Relaxed structures: P6/mmm LaCu2(0001) on Fm-3m TiN(100)

3 cells of LaCu2(0001) on 5 of TiN(100), with [11-20] along [001]; the film is strained by −1.2% and −4.9% in the plane and +5.1% along its normal. The learned potential PET-MAD placed the film on the substrate, for up to three pairs of terminations. DFT then relaxed up to 6 Å on each side of the interface, with the rest of the substrate held and the rest of the film rigid, and the same atoms of each slab alone.

The interface (18 Cu, 9 La, 30 N and 30 Ti atoms), relaxed in r2SCAN+rVV10:
87
Lattice="2.9929 2.9929 0 -8.9787 5.9858 0 0 0 35.84" pbc="T T F"
N -2.991 2.993 6.751
N 0.001 2.993 6.751
N -8.977 5.985 6.751
N -5.984 5.985 6.751
N -2.992 5.985 6.751
Ti -1.496 1.494 6.933
Ti -4.489 4.487 6.933
Ti -1.496 4.487 6.933
Ti -7.482 7.48 6.933
Ti -4.489 7.48 6.933
N -1.497 1.495 8.914
Ti -2.995 2.991 8.934
Ti -0.002 2.991 8.934
Ti 2.991 2.991 8.934
N -4.49 4.488 8.914
N -1.497 4.488 8.914
Ti -5.988 5.984 8.934
Ti -2.995 5.984 8.934
N -7.482 7.48 8.914
N -4.49 7.48 8.914
Ti -1.499 1.496 11.014
Ti 1.494 1.496 11.014
N -2.993 2.992 11.044
N 0 2.992 11.044
N 2.992 2.992 11.044
Ti -4.492 4.489 11.014
Ti -1.499 4.489 11.014
N -5.986 5.984 11.044
N -2.993 5.984 11.044
Ti -4.492 7.482 11.014
N -1.498 1.496 13.128
N 1.495 1.496 13.128
Ti -2.994 2.993 13.139
N -4.491 4.489 13.125
N -1.498 4.489 13.128
Ti -5.987 5.986 13.139
N -4.49 7.482 13.128
Ti -0.002 2.993 13.15
Ti 2.992 2.992 13.151
Ti -2.994 5.985 13.155
Ti -1.506 1.504 15.245
Ti -4.49 4.489 15.244
Ti -1.501 4.492 15.245
Ti -7.475 7.474 15.245
Ti -4.489 7.48 15.245
N -2.998 2.996 15.283
N -0.001 2.993 15.277
N 2.991 2.993 15.277
N -5.984 5.982 15.283
N -2.994 5.986 15.277
N -1.508 1.507 17.317
Ti -0.02 3.012 17.313
N -4.49 4.49 17.346
N -1.499 4.49 17.337
Ti -2.994 5.986 17.305
N -7.473 7.472 17.317
N -4.489 7.482 17.337
Ti -5.968 8.96 17.313
Ti -3.01 3.01 17.392
Ti -5.97 5.97 17.392
Cu -1.217 1.219 19.292
Cu 1.217 1.777 19.292
Cu -1.659 4.657 19.293
Cu -4.327 7.32 19.293
Cu -2.737 2.743 20.191
Cu -6.241 6.241 20.193
La -4.489 4.492 21.11
La -0.315 3.315 21.619
La -5.67 8.664 21.619
Cu -2.872 2.878 23.248
Cu -6.104 6.111 23.248
Cu -2.163 5.163 23.307
Cu -3.821 6.818 23.306
Cu -1.193 1.202 23.688
Cu 1.195 1.8 23.688
La -0.497 3.496 25.435
La -4.487 4.494 25.435
La -5.485 8.484 25.435
Cu -1.142 1.158 27.5
Cu 1.163 1.843 27.5
Cu -2.827 2.841 27.5
Cu -2.14 5.149 27.5
Cu -6.13 6.146 27.5
Cu -3.825 6.832 27.5
La -0.489 3.491 29.242
La -4.48 4.489 29.242
La -5.478 8.479 29.242

The strained slab of P6/mmm LaCu2(0001) alone (18 Cu and 9 La atoms), relaxed in r2SCAN+rVV10:
27
Lattice="2.9929 2.9929 0 -8.9787 5.9858 0 0 0 23.04" pbc="T T F"
Cu -1.145 1.165 6.681
Cu 1.155 1.857 6.679
Cu -2.835 2.852 6.678
Cu -2.143 5.154 6.68
Cu -6.128 6.155 6.683
Cu -3.828 6.847 6.678
La -0.496 3.502 8.558
La -4.482 4.502 8.559
La -5.479 8.492 8.561
Cu -1.146 1.166 10.58
Cu 1.159 1.855 10.579
Cu -2.83 2.855 10.579
Cu -2.141 5.158 10.58
Cu -6.132 6.157 10.58
Cu -3.827 6.843 10.585
La -0.495 3.505 12.556
La -4.486 4.502 12.556
La -5.483 8.493 12.556
Cu -1.141 1.167 14.621
Cu 1.165 1.852 14.62
Cu -2.825 2.85 14.62
Cu -2.138 5.157 14.621
Cu -6.129 6.155 14.621
Cu -3.823 6.84 14.62
La -0.488 3.5 16.362
La -4.478 4.497 16.362
La -5.476 8.488 16.362

The interface (18 Cu, 9 La, 30 N and 30 Ti atoms), relaxed in r2SCAN+rVV10:
87
Lattice="2.9929 2.9929 0 -8.9787 5.9858 0 0 0 38.4" pbc="T T F"
N -2.991 2.993 7.697
N 0.001 2.993 7.697
N -8.977 5.985 7.697
N -5.984 5.985 7.697
N -2.992 5.985 7.697
Ti -1.496 1.494 7.88
Ti -4.489 4.487 7.88
Ti -1.496 4.487 7.88
Ti -7.482 7.48 7.88
Ti -4.489 7.48 7.88
N -1.497 1.495 9.86
Ti -2.995 2.991 9.881
Ti -0.002 2.991 9.881
Ti 2.991 2.991 9.881
N -4.49 4.488 9.86
N -1.497 4.488 9.86
Ti -5.988 5.984 9.881
Ti -2.995 5.984 9.881
N -7.482 7.48 9.86
N -4.49 7.48 9.86
Ti -1.499 1.496 11.961
Ti 1.494 1.496 11.961
N -2.993 2.992 11.99
N 0 2.992 11.99
N 2.992 2.992 11.99
Ti -4.492 4.489 11.961
Ti -1.499 4.489 11.961
N -5.986 5.984 11.99
N -2.993 5.984 11.99
Ti -4.492 7.482 11.961
N -1.499 1.49 14.062
N 1.5 1.499 14.074
Ti -3 2.987 14.102
Ti -0.002 2.988 14.108
N -4.496 4.487 14.063
N -1.504 4.481 14.054
Ti -8.976 5.985 14.117
Ti -5.986 5.989 14.117
Ti -2.998 5.984 14.109
N -4.487 7.487 14.074
Ti -1.499 1.479 16.169
Ti 1.511 1.515 16.203
N -3.018 2.968 16.171
N -0.011 2.984 16.196
Ti -4.506 4.489 16.17
Ti -1.526 4.46 16.16
N -8.962 5.998 16.222
N -5.974 6.004 16.222
N -3.003 5.978 16.196
Ti -4.473 7.499 16.204
Ti -3.06 2.926 18.126
Ti 0.041 0.047 18.218
Ti -0.046 2.996 18.178
Ti -2.986 5.943 18.176
Ti -5.941 6.03 18.218
N -1.526 1.485 18.409
N 1.515 1.55 18.422
N -1.556 4.431 18.39
N -4.5 4.462 18.411
N -4.435 7.503 18.421
La -2.295 3.712 20.931
La 1.47 2.351 20.982
La -6.652 4.476 20.983
Cu -0.099 4.217 22.821
Cu -1.781 5.899 22.817
Cu -0.815 1.895 22.858
Cu -4.112 5.188 22.858
Cu -8.22 6.086 22.92
Cu -5.902 6.762 22.923
La 1.473 2.5 24.892
La -2.453 3.544 24.85
La -6.49 4.475 24.89
Cu -0.832 1.857 26.925
Cu -0.143 4.162 26.928
Cu -4.133 5.16 26.928
Cu -1.83 5.848 26.925
Cu -8.124 6.157 26.928
Cu -5.821 6.846 26.925
La 1.515 2.514 28.938
La -2.476 3.511 28.938
La -6.466 4.509 28.938
Cu -0.828 1.864 30.818
Cu -0.134 4.165 30.816
Cu -4.125 5.163 30.816
Cu -1.825 5.854 30.818
Cu -8.116 6.161 30.816
Cu -5.816 6.852 30.818

The strained slab of P6/mmm LaCu2(0001) alone (18 Cu and 9 La atoms), relaxed in r2SCAN+rVV10:
27
Lattice="2.9929 2.9929 0 -8.9787 5.9858 0 0 0 23.04" pbc="T T F"
La 1.491 2.501 6.696
La -2.499 3.498 6.696
La -6.49 4.496 6.696
Cu -0.85 1.851 8.449
Cu -0.157 4.152 8.448
Cu -4.147 5.149 8.448
Cu -1.848 5.842 8.449
Cu -8.138 6.147 8.448
Cu -5.838 6.839 8.449
La 1.491 2.504 10.434
La -2.5 3.502 10.434
La -6.49 4.5 10.434
Cu -0.845 1.855 12.462
Cu -0.156 4.16 12.465
Cu -4.146 5.157 12.465
Cu -1.843 5.846 12.462
Cu -8.137 6.155 12.465
Cu -5.833 6.843 12.462
La 1.502 2.511 14.475
La -2.488 3.509 14.475
La -6.479 4.507 14.475
Cu -0.84 1.862 16.355
Cu -0.147 4.163 16.352
Cu -4.138 5.161 16.352
Cu -1.838 5.852 16.355
Cu -8.128 6.158 16.352
Cu -5.829 6.85 16.355
